Relaxed structures: amorphous Si62Ge32Al6 oxide

A learned potential made each cell by melting and quenching, and DFT then relaxed it at 0 K.

A cell of the glass, with its volume free (Al2Ge11O67Si21), relaxed in r2SCAN+rVV10:
101
Lattice="11.6193 0 0 0 11.6193 0 0 0 11.6193" pbc="T T T"
Si 3.985 9.653 0
Si 10.127 3.953 0.185
O 9.715 11.239 0.33
O 5.993 1.218 0.401
O 3.327 8.298 0.533
Ge 6.468 11.162 0.738
O 5.044 10.232 1.089
O 0.426 10.359 1.132
O 3.96 4.269 1.364
Si 10.44 10.372 1.501
O 9.827 8.868 1.617
O 9.865 4.099 1.752
O 2.147 6.217 1.915
Ge 3.178 7.646 2.15
O 7.422 10.978 2.192
O 1.479 3.62 2.265
Si 2.689 4.729 2.291
O 4.658 7.066 2.758
O 9.642 6.385 2.862
O 2.463 9.025 2.985
O 10.144 10.996 2.976
Si 9.698 4.816 3.197
Ge 10.018 8.029 3.157
O 11.385 1.695 3.51
O 0.036 8.318 3.64
O 5.411 0.004 3.708
Ge 0.56 3.224 3.732
Si 6.781 10.755 3.703
O 5.752 4.522 3.906
O 3.145 4.761 3.855
O 8.444 4.208 3.991
O 11.03 4.474 4.06
Al 5.389 6.225 4.094
Si 1.293 9.23 4.08
O 6.503 9.232 4.093
Ge 11.062 0.155 4.227
O 7.054 6.733 4.27
O 3.879 2.232 4.406
O 0.877 10.786 4.389
O 6.836 2.246 4.532
O 9.013 8.592 4.465
Si 7 3.88 4.64
Ge 5.339 1.398 4.735
Si 7.475 8.134 4.833
O 7.714 11.289 4.949
Si 3.142 3.558 4.965
O 1.583 3.117 5.139
O 1.879 8.649 5.48
O 4.622 6.561 5.629
O 10.098 0.325 5.728
O 11.279 6.774 6.083
Si 8.651 11.413 6.243
O 3.756 4.131 6.331
O 6.921 4.154 6.269
O 5.19 0.763 6.37
Ge 1.183 7.503 6.548
O 7.371 8.205 6.459
Si 3.829 5.729 6.706
O 8.906 5.641 6.758
O 2.267 6.207 6.877
O 8.795 10.173 7.242
O 7.702 0.826 7.359
Si 7.989 4.505 7.421
Ge 10.262 6.436 7.467
Si 6.037 0.465 7.665
Si 8.238 8.705 7.721
O 8.911 3.248 7.824
O 0.657 8.322 8.003
O 4.384 5.832 8.241
O 9.527 7.851 8.165
O 5.962 10.586 8.198
Al 8.532 1.86 8.696
O 10.985 5.396 8.676
O 5.517 1.358 8.898
O 7.287 4.992 8.857
O 7.31 8.694 9.072
O 9.649 0.77 9.361
Ge 3.254 6.166 9.518
O 2.709 7.828 9.495
Si 1.134 8.249 9.545
O 1.854 5.108 9.616
Si 6.273 9.803 9.602
O 7.419 2.664 10.038
Si 0.329 5.548 9.981
O 0.832 9.66 10.218
Si 7.495 4.365 10.333
O 4.859 9.379 10.257
O 0.326 7.122 10.386
Ge 5.763 1.991 10.486
O 4.494 3.153 10.656
O 7.04 10.726 10.735
O 0.567 0.543 10.854
Ge 10.454 0.812 10.883
O 8.923 4.659 10.958
O 4.168 5.865 10.958
O 11.46 4.655 11.231
Si 1.195 10.743 11.353
O 2.814 10.783 11.437
O 10.13 2.377 11.528
O 6.371 4.615 11.48
Si 4.722 4.5 11.579

A cell of the glass, with its volume free (Al2Ge11O67Si21), relaxed in r2SCAN+rVV10:
101
Lattice="11.5271 0 0 0 11.5271 0 0 0 11.5271" pbc="T T T"
O 0.009 9.034 0.203
O 7.149 6.791 0.299
O 7.415 2.942 0.428
Si 11.37 10.65 0.393
O 3.909 0.702 0.509
O 9.583 6.389 1.144
Ge 1.843 4.448 1.331
O 1.912 7.38 1.262
O 0.189 4.948 1.447
O 4.724 6.669 1.5
Si 6.287 6.443 1.645
O 2.139 2.754 1.688
Ge 3.659 1.882 1.756
O 5.052 2.92 1.76
Si 6.625 3.323 1.787
O 11.341 11.041 1.938
O 6.681 4.905 1.988
Si 10.67 5.929 2.231
Al 3.234 7.013 2.296
O 2.617 5.243 2.75
O 6.824 7.376 2.897
O 9.074 0.456 3.003
O 7.379 2.527 2.996
O 11.266 7.256 2.994
O 6.38 0.109 3.139
O 3.555 0.895 3.205
Si 10.494 11.234 3.285
O 10.031 5.052 3.443
Si 7.685 1.035 3.543
O 3.363 8.155 3.557
O 10.154 9.781 3.904
Ge 4.891 0.171 4.038
O 11.419 0.591 4.268
Ge 10.52 8.152 4.316
O 0.537 3.782 4.428
Ge 2.144 4.52 4.373
Ge 7.397 6.891 4.446
O 7.36 5.147 4.557
O 1.764 10.013 4.614
Si 3.175 9.202 4.733
O 3.308 3.363 4.782
Si 10.639 4.489 4.844
O 9.01 7.436 4.776
O 4.463 10.223 4.768
O 2.151 6.1 5.066
O 7.657 1.029 5.177
Ge 0.972 11.365 5.426
O 5.073 1.36 5.457
O 9.383 3.689 5.523
O 11.452 8.085 5.799
Si 7.936 4.389 5.864
O 6.556 7.414 5.912
O 2.194 0.883 5.992
Al 3.393 2.095 5.963
O 11.057 5.545 5.985
Si 6.573 1.697 6.169
O 3.267 8.468 6.191
O 6.841 3.269 6.274
Ge 2.84 6.824 6.491
O 11.284 10.868 6.598
Si 11.486 6.832 6.847
O 8.032 5.51 7.044
O 4.17 5.823 6.969
Si 7.273 6.944 7.308
O 3.661 2.662 7.537
O 1.438 6.77 7.544
O 6.552 1.053 7.625
O 8.256 8.101 7.831
O 10.533 6.949 8.124
Si 11.216 10.667 8.191
Ge 4.774 5.916 8.627
O 6.272 6.742 8.572
O 1.204 10.253 8.594
O 10.22 9.503 8.738
Si 9.552 8.034 8.795
O 10.711 0.522 8.902
Si 3.446 3.404 8.916
O 2.136 4.414 8.893
Si 6.95 1.386 9.156
O 7.483 2.917 9.335
O 4.793 4.294 9.254
O 3.567 6.797 9.535
O 8.149 0.398 9.596
O 3.575 11.267 9.617
Ge 2.185 5.8 9.988
Si 9.648 0.751 10.112
O 5.689 1.147 10.107
O 3.302 2.338 10.126
Ge 2.107 10.477 10.05
O 9.163 7.496 10.272
O 0.877 6.863 10.44
Si 4.138 0.996 10.457
O 9.63 2.307 10.639
Si 8.335 3.323 10.672
O 8.709 4.892 10.686
O 2.478 8.976 10.819
O 1.11 11.378 11.193
Si 8.649 6.394 11.339
O 9.997 11.222 11.285
O 2.684 4.912 11.447
Si 1.308 8.066 11.497

A cell of the glass, with its volume free (Al2Ge10O65Si21), relaxed in r2SCAN+rVV10:
98
Lattice="11.2129 0 0 0 11.2129 0 0 0 11.2129" pbc="T T T"
O 0.765 10.852 0.037
Si 6.101 9.023 0.093
O 0.4 7.759 0.265
Al 6.162 3.129 0.418
O 4.6 8.377 0.356
Si 0.034 9.407 0.371
O 7.189 7.887 0.487
Si 0.864 1.121 0.562
Ge 8.82 4.97 0.59
O 2.295 4.022 0.661
O 9.638 9.387 0.833
O 7.121 1.796 0.927
O 6.396 10.31 0.981
O 2.391 1.43 1.128
O 4.628 2.895 1.098
O 7.108 4.561 1.292
O 9.301 6.469 1.316
O 9.82 3.804 1.43
Ge 2.566 5.667 1.355
Ge 8.643 8.108 1.44
Si 3.132 2.778 1.501
O 11.132 1.323 1.85
Ge 6.65 0.516 1.96
O 0.772 9.459 1.984
O 4.065 5.652 2.206
O 1.293 6.208 2.345
O 5.149 0.641 2.876
O 2.997 3.399 3.017
Si 6.947 4.749 2.985
O 7.957 0.372 3.138
O 8.248 8.434 3.116
Ge 9.809 3.817 3.206
Si 11.12 1.094 3.43
O 5.627 3.949 3.425
Si 4.121 4.509 3.428
O 6.849 6.29 3.389
Si 0.273 9.425 3.496
O 8.161 4.018 3.706
Si 0.437 6.437 3.733
O 10.903 7.882 3.711
O 10.573 10.799 3.746
O 10.627 5.199 3.864
O 10.226 2.336 3.975
O 1.359 1.342 4.106
Si 7.381 7.602 4.211
Si 4.813 0.424 4.45
O 6.103 8.489 4.616
O 1.319 9.585 4.749
O 3.783 5.168 4.818
O 4.008 10.249 4.754
Ge 7.824 0.364 4.874
O 3.955 1.684 4.975
O 1.431 6.369 4.996
O 6.15 0.324 5.336
Ge 2.311 1.675 5.527
O 8.182 7.143 5.548
Ge 4.739 8.919 5.599
O 8.46 10.136 5.623
Si 2.881 6.212 5.679
O 3.617 7.624 5.657
O 8.446 1.746 5.766
Si 1.159 10.185 6.244
O 2.099 3.139 6.426
O 2.012 0.311 6.56
O 10.843 10.497 6.654
Si 9.314 10.16 7.014
O 2.809 5.551 7.138
Si 8.334 7.292 7.165
O 1.689 9.074 7.296
O 5.135 9.285 7.262
Ge 8.243 1.751 7.514
O 9.184 8.626 7.549
Si 2.888 3.988 7.595
O 4.44 3.511 7.7
O 9.054 5.955 7.771
O 6.873 7.426 7.868
O 8.771 0.136 8.005
O 6.572 1.945 7.986
O 6.9 4.549 7.963
O 9.127 3.178 8.114
Si 5.87 3.36 8.429
Si 8.437 4.625 8.483
Si 5.697 8.35 8.46
O 0.979 7.05 8.924
Ge 1.124 8.835 8.905
O 2.177 3.853 9.007
O 4.524 7.389 9.127
O 6.181 9.296 9.697
O 10.954 9.383 9.757
O 2.577 9.02 9.944
O 5.83 3.478 10.014
O 8.572 4.814 10.115
Al 1.192 3.724 10.37
Si 3.622 7.895 10.378
Si 0.834 6.642 10.452
O 0.506 2.208 10.664
O 0.287 5.185 10.71
O 2.625 6.595 11.001
